Relaxed structures from a DFT study of the aqueous cleavage of the Si-Sn bond of SiH3-SnH3 (a cluster model of SiGeSn) by OH⁻; 3 further explicit waters

They can include metastable forms and fragments. Learned potentials proposed many of the starting structures.

The reactants' complex (13 H, 4 O, 1 Si and 1 Sn atoms, charge -1, singlet), relaxed in B3LYP-D4 in a continuum of water:
19
pbc="F F F"
Si 2.508 0.315 0.433
Sn 0.976 -1.755 0.527
O -1.489 1.405 -0.474
O -2.8 -0.861 -0.578
O 0.14 0.793 -2.427
O -1.026 1.362 2.1
H 1.726 1.574 0.399
H 3.385 0.337 1.634
H 3.375 0.253 -0.772
H 1.909 -3.172 0.804
H -0.171 -1.637 1.799
H 0.114 -1.988 -0.94
H -2.079 2.132 -0.72
H -2.095 -1.523 -0.636
H -2.306 0.027 -0.544
H -0.491 1.05 -1.672
H 0.29 -0.155 -2.3
H -0.76 0.446 2.265
H -1.207 1.396 1.1

The products' complex (13 H, 4 O, 1 Si and 1 Sn atoms, charge -1, singlet), relaxed in B3LYP-D4 in a continuum of water:
19
pbc="F F F"
Si 2.055 -0.145 0.391
Sn -1.555 -2.497 -0.458
O 0.781 0.819 0.185
O -1.283 0.799 1.837
O 1.062 3.448 0.374
O -0.471 0.967 -2.14
H 1.992 -0.931 1.663
H 3.346 0.614 0.441
H 2.209 -1.147 -0.71
H -0.91 -2.121 -1.999
H -0.296 -2.549 0.697
H -2.331 -4.023 -0.53
H -0.498 0.778 1.212
H -1.9 0.149 1.469
H -2.701 -1.304 -0.013
H 0.286 3.742 0.872
H 0.961 2.451 0.314
H -0.758 0.064 -2.341
H 0.011 0.886 -1.264

An intermediate (13 H, 4 O, 1 Si and 1 Sn atoms, charge -1, singlet), relaxed in B3LYP-D4 in a continuum of water:
19
pbc="F F F"
Si -2.864 0.734 1.431
Sn 3.472 0.692 -1.26
O -1.288 0.895 0.96
O 0.471 -2.038 -0.991
O 0.792 -0.896 1.556
O -0.581 0.485 -1.56
H -3.408 -0.596 1.053
H -2.882 0.877 2.905
H -3.718 1.784 0.818
H 2.827 -0.92 -1.788
H 2.862 0.414 0.426
H 1.907 1.495 -1.713
H 0.057 -0.249 1.467
H -0.326 -0.464 -1.46
H 1.34 -1.757 -1.349
H 0.535 -1.777 -0.043
H 1.574 -0.412 1.213
H -1.061 0.8 -0.014
H 0.29 0.931 -1.652

An intermediate (13 H, 4 O, 1 Si and 1 Sn atoms, charge -1, singlet), relaxed in B3LYP-D4 in a continuum of water:
19
pbc="F F F"
Si -1.194 -1.393 -1.251
Sn 1.299 -0.627 -1.499
O 0.852 2.109 2.41
O -1.264 -0.259 0.269
O -0.605 2.333 0.004
O 0.493 -0.688 2.256
H -2.31 -0.61 -1.878
H -1.565 -2.562 -0.387
H -1.028 -2.296 -2.517
H 2.092 -1.389 -2.845
H 1.562 1.065 -1.784
H 2.358 -0.965 -0.164
H 0.37 2.309 1.576
H -2.148 -0.278 0.671
H -0.875 1.372 0.063
H 0.05 2.348 -0.711
H 0.798 1.129 2.459
H -0.17 -0.573 1.516
H 1.284 -1.026 1.81
